Relaxed crystal structures

KNi4Se4 (Cmmm), relaxed in r2SCAN:
{"group": "Cmmm", "cell": {"a": 5.246, "b": 14.591, "c": 5.242}, "sites": [["K", "2a", 0, 0, 0], ["Ni", "8m", 0.25, 0.25, 0.2461], ["Se", "4i", 0, 0.3526, 0], ["Se", "4j", 0, 0.1509, 0.5]]}

Rb2Ni5Se5 (I4/m), relaxed in PBEsol:
{"group": "I4/m", "cell": {"a": 8.577, "c": 13.66}, "sites": [["Rb", "8h", 0.3857, 0.8061, 0], ["Ni", "4d", 0, 0.5, 0.25], ["Ni", "16i", 0.1987, 0.8997, 0.2518], ["Se", "4e", 0, 0, 0.3516], ["Se", "16i", 0.4013, 0.7989, 0.3467]]}

Rb2Ni5Se5 (I4/m), relaxed in r2SCAN:
{"group": "I4/m", "cell": {"a": 8.482, "c": 14.737}, "sites": [["Rb", "8h", 0.3793, 0.8076, 0], ["Ni", "4d", 0, 0.5, 0.25], ["Ni", "16i", 0.1989, 0.9007, 0.2516], ["Se", "4e", 0, 0, 0.352], ["Se", "16i", 0.4007, 0.7989, 0.3469]]}

Rb2Ni5Se5 (Immm), relaxed in r2SCAN:
{"group": "Immm", "cell": {"a": 3.819, "b": 18.723, "c": 14.907}, "sites": [["Rb", "4g", 0, 0.1745, 0], ["Rb", "4g", 0, 0.3928, 0], ["Ni", "4j", 0.5, 0, 0.2663], ["Ni", "8l", 0, 0.101, 0.2616], ["Ni", "8l", 0, 0.2994, 0.2428], ["Se", "4i", 0, 0, 0.3609], ["Se", "8l", 0, 0.2065, 0.353], ["Se", "8l", 0, 0.4031, 0.3338]]}

Rb2Ni5Se5 (Pmmm), relaxed in r2SCAN:
{"group": "Pmmm", "cell": {"a": 3.728, "b": 4.038, "c": 16.798}, "sites": [["Rb", "2t", 0.5, 0.5, 0.203], ["Ni", "1b", 0.5, 0, 0], ["Ni", "2s", 0.5, 0, 0.4218], ["Ni", "2r", 0, 0.5, 0.4125], ["Se", "2q", 0, 0, 0.0857], ["Se", "2q", 0, 0, 0.3407], ["Se", "1h", 0.5, 0.5, 0.5]]}
